Relaxed structures from a DFT study of these cases:
- the reaction O-H* + HfCp2Me2 → O-Hf(C5H5)2Me* + CH4 (HfCp2Me2 = bis(cyclopentadienyl)dimethylhafnium) at a full inhibitor layer of bis(dimethylamino)dimethylsilane (bound by SiMe2(NMe2)2 + H* → SiC4H12N* + C2H7N; 2.1 per nm²), less one molecule per cell, on amorphous SiO2 with 4.1 OH per nm²
- bis(cyclopentadienyl)dimethylhafnium adsorbed on a full inhibitor layer of bis(dimethylamino)dimethylsilane (bound by SiMe2(NMe2)2 + H* → SiC4H12N* + C2H7N; 2.1 per nm²), less one molecule per cell, on amorphous SiO2 with 4.1 OH per nm²
- the reaction O-[C4H12NSi]* + HfCp2Me2 → O-Hf(C5H5)2Me* + [C4H12NSi]Me (HfCp2Me2 = bis(cyclopentadienyl)dimethylhafnium) at a full inhibitor layer of bis(dimethylamino)dimethylsilane (bound by SiMe2(NMe2)2 + H* → SiC4H12N* + C2H7N; 2.1 per nm²), less one molecule per cell, on amorphous SiO2 with 4.1 OH per nm²
- the reaction O-[C4H12NSi]* + HfCp2Me2 → O-Hf(C5H5)2Me* + [C4H12NSi]Me (HfCp2Me2 = bis(cyclopentadienyl)dimethylhafnium) at a full inhibitor layer of bis(dimethylamino)dimethylsilane (bound by SiMe2(NMe2)2 + H* → SiC4H12N* + C2H7N; 2.1 per nm²) on amorphous SiO2 with 4.1 OH per nm²
- the reaction O-H* + HfCp2Me2 → O-Hf(C5H5)2Me* + CH4 (HfCp2Me2 = bis(cyclopentadienyl)dimethylhafnium) at a full inhibitor layer of bis(dimethylamino)dimethylsilane (bound by SiMe2(NMe2)2 + H* → SiC4H12N* + C2H7N; 2.1 per nm²) on amorphous SiO2 with 4.1 OH per nm²
- bis(cyclopentadienyl)dimethylhafnium adsorbed on a full inhibitor layer of bis(dimethylamino)dimethylsilane (bound by SiMe2(NMe2)2 + H* → SiC4H12N* + C2H7N; 2.1 per nm²) on amorphous SiO2 with 4.1 OH per nm²

They can include metastable forms and reference structures, such as a clean host or a free molecule. Learned potentials proposed many of the starting structures, and made any amorphous part.

A slab (C20H50HfN2O60Si31), relaxed in r2SCAN+rVV10 with the first 34 atoms held:
164
Lattice="12.0481 0 0 -0.1842 12.0409 0 0 0 30" pbc="T T F"
H 6.495 8.504 6
H 1.397 2.37 6.221
H 5.891 4.253 6.189
H 11.44 11.547 6.235
O 0.269 11.591 6.618
O 0.771 2.226 6.933
O 8.161 3.645 7.092
H 10.633 4.226 7.212
Si 6.606 3.958 7.436
Si 6.571 8.685 7.449
Si 0.771 0.764 7.654
O 7.192 10.182 7.744
H 2.94 4.14 7.884
Si 9.444 3.98 8.027
O 5.941 2.668 8.148
O 7.549 7.546 8.092
O 5.076 8.57 8.086
O 2.237 0.405 8.21
O 6.488 5.182 8.481
O 9.145 0.083 8.704
O 11.695 0.874 8.784
O 9.067 5.368 8.81
O 3.884 10.753 8.875
O 9.703 2.679 8.951
Si 7.654 6.183 8.968
Si 7.948 10.878 9.001
Si 3.326 0.06 9.346
Si 10.2 1.178 9.301
Si 4.285 9.267 9.312
O 8.806 9.659 9.647
O 2.968 8.441 9.835
O 6.863 11.426 10.101
O 5.329 9.28 10.562
O 2.308 11.819 10.685
Si 2.992 4.317 9.342
O 2.93 5.904 9.557
O 4.468 1.175 9.668
Si 5.362 2.531 9.673
O 4.371 3.762 9.98
O 1.78 3.601 10.152
O 7.291 6.471 10.509
Si 2.791 7.058 10.655
O 6.534 2.672 10.813
O 10.397 1.103 10.896
Si 9.208 9.473 11.208
O 10.717 9.981 11.394
O 1.378 6.832 11.452
O 11.759 3.3 11.642
O 4.092 7.081 11.644
Si 1.331 3.356 11.69
O 9.001 7.963 11.727
Si 7.144 11.513 11.706
O 9.1 3.19 11.79
O 8.029 0.889 11.925
Si 10.495 2.338 11.936
Si 4.971 8.431 11.929
Si 7.652 2.448 11.979
Si 7.651 7.084 11.951
Si 2.032 0.352 12.114
O 8.212 10.379 12.101
O 2.028 1.978 12.212
O 0.325 11.921 12.27
O 6.406 7.978 12.516
Si 11.543 10.594 12.633
O 1.762 4.605 12.662
O 5.94 11.426 12.786
Si 1.219 6.119 12.936
O 4.026 9.354 12.858
O 7.915 5.903 13.009
O 0.572 9.428 12.972
O 2.778 11.719 13.254
O 10.757 1.771 13.422
O 7.204 2.708 13.514
O 11.875 5.981 13.806
O 2.012 7.231 13.846
O 10.509 11.105 13.785
Si 3.413 10.391 13.941
H 10.095 4.215 14.192
Si 1.23 8.623 14.218
H 5.167 4.59 14.315
Si 10.388 0.547 14.437
Si 6.002 11.361 14.445
Si 8.557 5.847 14.5
O 9.659 7.044 14.566
O 8.792 0.74 14.657
H 5.007 7.663 14.71
Si 7.554 1.798 14.843
H 0.611 2.882 14.78
O 9.348 4.434 14.758
H 8.027 10.504 14.811
H 2.371 3 14.947
O 2.307 9.631 14.858
O 4.574 10.824 14.949
O 7.1 10.302 14.966
O 6.296 0.81 15.061
Si 11.191 6.846 15.077
O -0.031 8.254 15.14
C 1.419 3.261 15.411
H 1.348 4.352 15.417
C 4.976 4.602 15.391
H 3.903 4.754 15.539
H 2.961 0.844 15.722
O 7.463 5.956 15.651
H 9.548 8.906 15.743
O 11.13 0.662 15.832
H 5.236 3.619 15.786
C 5.134 7.619 15.793
H 8.393 3.425 16.003
O 7.743 2.72 16.147
H 5.747 8.475 16.079
H 0.037 0.642 16.155
Si 5.893 5.987 16.222
H 4.143 7.731 16.239
O 11.173 6.343 16.604
H 2.504 11.37 16.596
C 2.716 0.415 16.694
C 9.616 9.098 16.798
H 11.418 10.367 16.953
N 1.414 0.903 17.158
Si 1.235 2.667 17.159
H 10.865 2.307 17.303
H 3.53 0.663 17.39
H 11.279 4.017 17.429
H 1.174 8.842 17.383
C 10.592 9.877 17.438
H 7.862 7.974 17.601
C 11.561 3.014 17.755
H 6.546 3.815 17.849
C 8.717 8.61 17.782
H 3.554 3.154 17.898
N 5.905 5.818 17.926
H 2.523 4.551 18.14
C 2.557 3.46 18.225
H 1.653 7.408 18.3
Hf 10.903 7.498 18.283
C 0.971 8.268 18.291
H 0.962 11.224 18.338
C 1.069 0.269 18.433
H 5.243 7.767 18.357
C 6.309 4.589 18.579
H 0.044 0.518 18.711
H 11.458 2.957 18.838
C 10.296 9.897 18.823
H 9.809 4.626 18.9
C 5.551 6.856 18.868
C 9.12 9.145 19.025
H 1.245 8.899 19.142
H 1.742 0.575 19.248
H 5.512 4.212 19.235
H 7.201 4.74 19.205
H 0.426 4.94 19.2
H 2.457 3.205 19.283
C 10.306 5.386 19.482
H 4.724 6.535 19.517
H 6.396 7.11 19.527
C 11.703 5.547 19.642
H 10.867 10.401 19.588
H 8.631 8.98 19.971
C 9.666 6.423 20.19
H 8.6 6.572 20.253
C 11.92 6.679 20.458
H 0.832 7.067 20.755
C 10.665 7.221 20.798
H 10.499 8.099 21.403

A slab (C15H35HfNO60Si30), relaxed in r2SCAN+rVV10 with the first 34 atoms held:
142
Lattice="12.0481 0 0 -0.1842 12.0409 0 0 0 30" pbc="T T F"
H 6.495 8.504 6
H 1.397 2.37 6.221
H 5.891 4.253 6.189
H 11.44 11.547 6.235
O 0.269 11.591 6.618
O 0.771 2.226 6.933
O 8.161 3.645 7.092
H 10.633 4.226 7.212
Si 6.606 3.958 7.436
Si 6.571 8.685 7.449
Si 0.771 0.764 7.654
O 7.192 10.182 7.744
H 2.94 4.14 7.884
Si 9.444 3.98 8.027
O 5.941 2.668 8.148
O 7.549 7.546 8.092
O 5.076 8.57 8.086
O 2.237 0.405 8.21
O 6.488 5.182 8.481
O 9.145 0.083 8.704
O 11.695 0.874 8.784
O 9.067 5.368 8.81
O 3.884 10.753 8.875
O 9.703 2.679 8.951
Si 7.654 6.183 8.968
Si 7.948 10.878 9.001
Si 3.326 0.06 9.346
Si 10.2 1.178 9.301
Si 4.285 9.267 9.312
O 8.806 9.659 9.647
O 2.968 8.441 9.835
O 6.863 11.426 10.101
O 5.329 9.28 10.562
O 2.308 11.819 10.685
Si 3.018 4.304 9.336
O 3.008 5.897 9.49
O 4.474 1.165 9.665
Si 5.369 2.516 9.667
O 4.39 3.749 9.99
O 1.811 3.605 10.165
O 7.313 6.461 10.522
Si 2.842 7.031 10.6
O 6.559 2.635 10.785
O 10.345 1.075 10.898
Si 9.191 9.474 11.216
O 1.41 6.801 11.328
O 10.674 10.016 11.459
O 11.748 3.25 11.56
O 4.127 7.049 11.604
Si 1.317 3.325 11.684
O 9.004 7.967 11.744
Si 7.098 11.492 11.706
Si 10.498 2.309 11.932
O 9.082 3.155 11.854
Si 4.963 8.418 11.925
O 7.981 0.857 12.011
Si 7.614 2.42 11.999
Si 7.655 7.09 11.966
Si 2.01 0.306 12.13
O 8.162 10.353 12.111
O 1.992 1.938 12.224
O 0.307 11.861 12.304
O 6.406 7.989 12.513
O 1.69 4.581 12.667
Si 11.463 10.6 12.739
O 5.858 11.365 12.733
Si 1.156 6.125 12.795
O 3.985 9.285 12.871
O 7.922 5.959 13.067
O 0.376 9.386 13.189
O 2.724 11.632 13.273
O 10.783 1.766 13.412
O 11.691 6.138 13.383
O 7.094 2.755 13.492
H 9.356 3.907 13.634
O 1.928 7.174 13.788
O 10.423 11.186 13.859
H 5.06 4.919 14.047
Si 3.36 10.303 13.971
Si 1.141 8.513 14.328
H 7.883 10.212 14.284
Si 5.946 11.328 14.394
Si 10.305 0.642 14.477
O 9.297 4.267 14.528
Si 8.535 5.705 14.551
O 8.757 0.966 14.753
H 5.405 7.89 14.827
Si 7.408 1.873 14.856
Si 11.256 6.56 14.934
O 9.652 6.834 14.911
O 2.269 9.524 14.894
O 7.139 10.357 14.877
O 4.544 10.763 14.946
O 6.223 0.785 14.973
C 4.753 4.815 15.092
H 3.706 5.124 15.154
H 4.814 3.755 15.344
O -0.034 7.982 15.298
O 7.404 5.649 15.687
O 11.083 0.795 15.883
C 5.423 7.69 15.899
H 11.933 0.374 16.013
H 1.011 3.012 15.975
O 11.712 5.471 15.997
H 7.678 3.687 16.099
O 7.357 2.78 16.176
Si 5.806 5.904 16.17
H 4.443 7.949 16.306
H 6.166 8.367 16.324
C 1.104 3.153 17.041
H 2.47 6.529 17.057
H 3.049 4.214 17.253
H 5.417 3.441 17.592
H 9.022 5.68 17.576
H 10.439 7.954 17.631
C 2.162 3.8 17.705
H 1.409 7.802 17.675
H 11.234 2.314 17.799
N 5.631 5.524 17.828
Hf 0.124 5.286 17.924
C 1.791 6.797 17.876
C 0.119 2.814 18.005
C 9.758 5.949 18.319
C 5.64 4.176 18.363
C 10.501 7.151 18.351
H 5.808 7.523 18.467
H 6.617 3.912 18.794
H 2.404 6.85 18.781
C 5.859 6.512 18.868
C 1.851 3.845 19.089
H 4.892 4.08 19.159
C 0.604 3.217 19.274
C 10.165 5.152 19.411
H 6.838 6.382 19.35
C 11.358 7.105 19.474
H 5.091 6.422 19.647
H 9.783 4.174 19.655
H 0.008 7.872 19.77
H 2.461 4.292 19.859
C 11.155 5.872 20.131
H 0.093 3.087 20.215
H 11.665 5.536 21.02
